Relaxed structures from a DFT study of Mg on Si's site next to Ti on Si's site in Si3N4 (P63/m)

They can include metastable forms, forms that only their symmetry keeps from distorting, and reference structures, such as a clean host or a free molecule. Many lattices were held, and may come from another functional. Learned potentials proposed many of the starting structures, and made any amorphous part.

A supercell with the defect (1 Mg, 48 N, 34 Si and 1 Ti atoms, charge -2), relaxed in r2SCAN:
84
Lattice="3.8027 -6.5865 -5.8122 3.8027 6.5865 -5.8122 7.6055 0 5.8122" pbc="T T T"
N 9.956 -0.208 -9.519
N 6.527 2.207 -9.488
N 6.283 -1.942 -9.441
Si 5.402 -1.514 -8.009
Si 10.014 -1.14 -8.048
N 5.252 0.218 -7.996
Si 7.342 2.704 -8.042
N 10.02 -0.095 -6.761
N 6.216 -1.981 -6.56
Ti 9.769 1.646 -6.559
Si 7.816 -2.682 -6.521
Si 5.208 1.147 -6.538
N 6.614 2.176 -6.534
N 5.189 -4.607 -5.142
Si 3.604 -3.916 -5.1
N 11.569 -2.308 -5.104
N 3.817 -2.201 -5.066
N 8.516 -2.248 -5.086
Si 5.418 -1.532 -5.088
Si 13.025 -1.544 -5.091
Mg 10.069 -1.075 -5.075
N 5.243 0.201 -5.079
N 12.826 0.2 -5.092
N 4.835 4.373 -5.101
N 7.586 4.412 -5.099
Si 6.201 5.433 -5.12
Si 7.366 2.699 -5.032
N 8.915 2.037 -4.888
Si 6.006 -5.069 -3.691
N 7.597 -4.415 -3.604
N 10.397 -4.425 -3.632
Si 7.813 -2.677 -3.649
N 6.212 -1.979 -3.615
N 2.432 -0.213 -3.606
Si 5.185 1.144 -3.617
Si 12.739 1.158 -3.648
N 3.806 2.18 -3.647
N 6.544 2.204 -3.585
N 11.401 2.246 -3.618
Si 4.03 3.898 -3.629
Si 9.806 1.559 -3.516
N 10.082 -0.065 -3.421
N 5.102 -4.505 -2.381
Si 11.21 -3.9 -2.2
N 3.778 -2.179 -2.159
N 11.417 -2.191 -2.173
N 8.625 -2.135 -2.185
Si 5.382 -1.54 -2.177
Si 2.414 -1.15 -2.174
Si 10.046 -1.118 -2.161
N 5.22 0.188 -2.168
N 4.833 4.385 -2.185
N 7.606 4.413 -2.221
Si 9.2 5.075 -2.173
N 8.979 2.054 -2.073
Si 7.386 2.705 -2.137
Si 2.211 1.523 -0.764
N 3.797 2.17 -0.775
Si 9.029 -5.431 -0.727
N 10.45 -4.433 -0.743
N 7.753 -4.315 -0.704
Si 7.86 -2.627 -0.728
N 6.215 -2.017 -0.718
N 2.362 -0.202 -0.745
N 10.041 -0.22 -0.671
Si 5.185 1.156 -0.723
Si 9.827 1.493 -0.69
N 6.584 2.159 -0.707
N 11.424 2.18 -0.723
Si 11.626 3.896 -0.739
N 10.089 4.657 -0.745
N 8.621 -2.11 0.741
Si 5.382 -1.524 0.734
N 5.21 0.201 0.726
N 8.981 1.864 0.75
Si 7.433 2.669 0.733
Si 10.054 -1.153 0.755
Si 7.817 -2.648 2.174
N 6.235 -1.942 2.18
Si 5.188 1.159 2.185
Si 9.828 1.501 2.178
N 8.635 -2.179 3.627
N 5.242 0.21 3.631
N 8.989 1.975 3.604

A supercell with the defect (1 Mg, 48 N, 34 Si and 1 Ti atoms, charge -2), relaxed in HSE06:
84
Lattice="3.8027 -6.5865 -5.8122 3.8027 6.5865 -5.8122 7.6055 0 5.8122" pbc="T T T"
N 9.959 -0.208 -9.52
N 6.526 2.205 -9.487
N 6.283 -1.944 -9.441
Si 10.016 -1.139 -8.05
Si 5.401 -1.515 -8.009
N 5.251 0.217 -7.995
Si 7.34 2.705 -8.042
N 10.023 -0.09 -6.765
N 6.215 -1.982 -6.561
Ti 9.772 1.641 -6.562
Si 7.815 -2.684 -6.521
Si 5.207 1.147 -6.538
N 6.611 2.177 -6.535
N 5.186 -4.608 -5.14
Si 3.602 -3.915 -5.1
N 11.57 -2.309 -5.104
N 3.818 -2.201 -5.064
N 8.512 -2.246 -5.086
Si 5.418 -1.533 -5.088
Si 13.026 -1.545 -5.091
Mg 10.07 -1.074 -5.075
N 5.241 0.2 -5.078
N 12.826 0.199 -5.091
N 4.836 4.374 -5.099
N 7.587 4.411 -5.101
Si 6.203 5.434 -5.121
Si 7.366 2.698 -5.033
N 8.917 2.033 -4.896
Si 6.005 -5.068 -3.69
N 7.596 -4.416 -3.603
Si 7.813 -2.679 -3.649
N 6.213 -1.978 -3.616
N 2.431 -0.212 -3.607
Si 5.184 1.144 -3.617
Si 12.737 1.157 -3.647
N 3.806 2.18 -3.646
N 6.545 2.203 -3.588
N 11.401 2.248 -3.617
Si 4.032 3.898 -3.628
Si 9.806 1.563 -3.517
N 10.087 -0.06 -3.418
N 5.102 -4.504 -2.376
Si 11.208 -3.899 -2.2
N 3.778 -2.179 -2.159
N 11.417 -2.191 -2.173
N 8.628 -2.137 -2.185
Si 5.382 -1.541 -2.177
Si 2.416 -1.149 -2.174
Si 10.048 -1.116 -2.16
N 5.219 0.187 -2.168
N 4.834 4.386 -2.183
N 7.606 4.413 -2.223
Si 9.201 5.073 -2.173
N 8.977 2.054 -2.075
Si 7.383 2.706 -2.138
Si 2.209 1.524 -0.763
N 3.796 2.17 -0.775
Si 9.027 -5.431 -0.726
N 10.447 -4.43 -0.743
N 7.749 -4.316 -0.704
Si 7.863 -2.628 -0.728
N 6.218 -2.013 -0.719
N 2.365 -0.201 -0.745
N 10.038 -0.22 -0.671
Si 5.183 1.155 -0.723
Si 9.827 1.494 -0.692
N 6.583 2.159 -0.709
N 11.424 2.18 -0.723
Si 11.628 3.895 -0.738
N 10.089 4.654 -0.745
N 8.624 -2.113 0.742
Si 5.383 -1.525 0.733
N 5.209 0.201 0.727
N 8.983 1.865 0.749
Si 7.433 2.669 0.732
Si 10.055 -1.152 0.756
Si 7.819 -2.648 2.175
N 6.236 -1.943 2.179
Si 5.187 1.159 2.186
Si 9.828 1.503 2.179
N 6.594 2.162 2.179
N 8.637 -2.178 3.629
N 5.243 0.209 3.633
N 8.988 1.974 3.605

A supercell with the defect (1 Mg, 48 N, 34 Si and 1 Ti atoms, charge -2), relaxed in PBEsol:
84
Lattice="3.8027 -6.5865 -5.8122 3.8027 6.5865 -5.8122 7.6055 0 5.8122" pbc="T T T"
N 9.957 -0.194 -9.52
N 6.508 2.2 -9.488
N 6.293 -1.955 -9.442
Si 5.409 -1.531 -8.009
Si 10.023 -1.123 -8.049
N 5.252 0.202 -7.995
Si 7.321 2.704 -8.041
N 10.024 -0.061 -6.768
N 6.227 -1.995 -6.56
Ti 9.759 1.677 -6.561
Si 7.835 -2.684 -6.521
Si 5.198 1.131 -6.537
N 6.599 2.171 -6.534
N 5.181 -4.594 -5.141
Si 3.587 -3.917 -5.098
N 11.559 -2.303 -5.109
N 3.818 -2.204 -5.062
N 8.544 -2.24 -5.086
Si 5.426 -1.55 -5.088
Si 13.03 -1.558 -5.091
Mg 10.083 -1.042 -5.082
N 5.239 0.185 -5.078
N 12.819 0.185 -5.092
N 4.85 4.371 -5.101
N 7.585 4.41 -5.101
Si 6.209 5.446 -5.122
Si 7.347 2.699 -5.033
N 8.906 2.044 -4.891
Si 6.002 -5.054 -3.689
N 7.599 -4.413 -3.603
N 10.383 -4.43 -3.632
Si 7.834 -2.679 -3.649
N 6.226 -1.99 -3.616
N 2.441 -0.199 -3.605
Si 5.174 1.128 -3.617
Si 12.721 1.142 -3.647
N 3.806 2.179 -3.649
N 6.529 2.2 -3.584
N 11.4 2.25 -3.618
Si 4.048 3.894 -3.629
Si 9.801 1.578 -3.515
N 10.104 -0.048 -3.42
N 5.095 -4.486 -2.379
Si 11.193 -3.9 -2.199
N 3.777 -2.18 -2.155
N 11.418 -2.193 -2.171
N 8.64 -2.132 -2.185
Si 5.387 -1.561 -2.177
Si 2.424 -1.136 -2.172
Si 10.059 -1.108 -2.16
N 5.216 0.17 -2.168
N 4.849 4.388 -2.183
N 7.603 4.415 -2.225
Si 9.205 5.058 -2.172
N 8.968 2.069 -2.073
Si 7.366 2.709 -2.137
Si 2.204 1.541 -0.764
N 3.798 2.172 -0.777
Si 9.015 -5.445 -0.727
N 10.436 -4.439 -0.743
N 7.746 -4.318 -0.701
Si 7.875 -2.629 -0.727
N 6.222 -2.033 -0.717
N 2.365 -0.186 -0.744
N 10.05 -0.209 -0.671
Si 5.174 1.141 -0.724
Si 9.821 1.504 -0.691
N 6.57 2.154 -0.708
N 11.423 2.178 -0.725
Si 11.641 3.892 -0.739
N 10.099 4.649 -0.743
N 8.633 -2.103 0.741
Si 5.387 -1.542 0.734
N 5.204 0.186 0.726
N 8.967 1.868 0.748
Si 7.413 2.671 0.732
Si 10.066 -1.141 0.758
Si 7.833 -2.648 2.174
N 6.244 -1.951 2.181
Si 5.178 1.145 2.184
Si 9.821 1.516 2.178
N 8.65 -2.177 3.628
N 5.235 0.195 3.632
N 8.98 1.987 3.603

A supercell with the defect (1 Mg, 48 N, 34 Si and 1 Ti atoms, charge -2), relaxed in RPBE:
84
Lattice="3.8027 -6.5865 -5.8122 3.8027 6.5865 -5.8122 7.6055 0 5.8122" pbc="T T T"
N 9.951 -0.197 -9.521
N 6.509 2.2 -9.49
N 6.295 -1.947 -9.442
Si 5.41 -1.527 -8.01
Si 10.019 -1.125 -8.049
N 5.257 0.205 -7.996
Si 7.322 2.703 -8.043
N 10.017 -0.07 -6.764
N 6.228 -1.989 -6.56
Ti 9.759 1.673 -6.56
Si 7.833 -2.682 -6.519
Si 5.201 1.133 -6.537
N 6.604 2.167 -6.534
N 5.181 -4.598 -5.142
Si 3.59 -3.918 -5.099
N 11.564 -2.307 -5.108
N 3.819 -2.204 -5.063
N 8.541 -2.234 -5.085
Si 13.031 -1.556 -5.091
Si 5.426 -1.546 -5.088
Mg 10.087 -1.047 -5.081
N 5.246 0.188 -5.078
N 12.818 0.186 -5.093
N 4.847 4.372 -5.101
N 7.585 4.41 -5.101
Si 6.207 5.443 -5.122
Si 7.348 2.697 -5.031
N 8.9 2.032 -4.886
Si 6.001 -5.057 -3.692
Si 7.831 -2.676 -3.65
N 7.598 -4.413 -3.602
N 10.386 -4.431 -3.632
N 6.226 -1.985 -3.616
N 2.44 -0.202 -3.605
Si 5.177 1.129 -3.616
Si 12.721 1.144 -3.648
N 3.805 2.179 -3.649
N 6.53 2.201 -3.582
N 11.397 2.25 -3.62
Si 4.046 3.895 -3.629
Si 9.799 1.573 -3.513
N 10.101 -0.052 -3.422
N 5.091 -4.493 -2.384
Si 11.197 -3.901 -2.2
N 3.777 -2.18 -2.155
N 11.419 -2.193 -2.173
N 8.635 -2.125 -2.186
Si 5.387 -1.557 -2.177
Si 2.422 -1.138 -2.172
Si 10.057 -1.109 -2.16
N 5.221 0.173 -2.167
N 4.845 4.389 -2.182
N 7.603 4.416 -2.223
Si 9.205 5.062 -2.171
N 8.967 2.064 -2.071
Si 7.368 2.709 -2.136
Si 2.205 1.537 -0.765
N 3.798 2.172 -0.776
Si 9.019 -5.443 -0.727
N 10.443 -4.444 -0.744
N 7.753 -4.314 -0.701
Si 7.874 -2.624 -0.728
N 6.222 -2.031 -0.717
N 2.359 -0.189 -0.744
N 10.05 -0.212 -0.672
Si 5.177 1.143 -0.723
Si 9.821 1.5 -0.691
N 6.572 2.153 -0.706
N 11.423 2.178 -0.724
Si 11.639 3.893 -0.74
N 10.101 4.656 -0.744
N 8.627 -2.096 0.741
Si 5.387 -1.538 0.734
N 5.208 0.189 0.726
N 8.965 1.858 0.749
Si 7.417 2.668 0.733
Si 10.064 -1.142 0.758
Si 7.83 -2.645 2.173
N 6.244 -1.946 2.181
Si 5.18 1.147 2.185
Si 9.821 1.512 2.177
N 8.646 -2.175 3.627
N 5.239 0.198 3.631
N 8.98 1.982 3.602
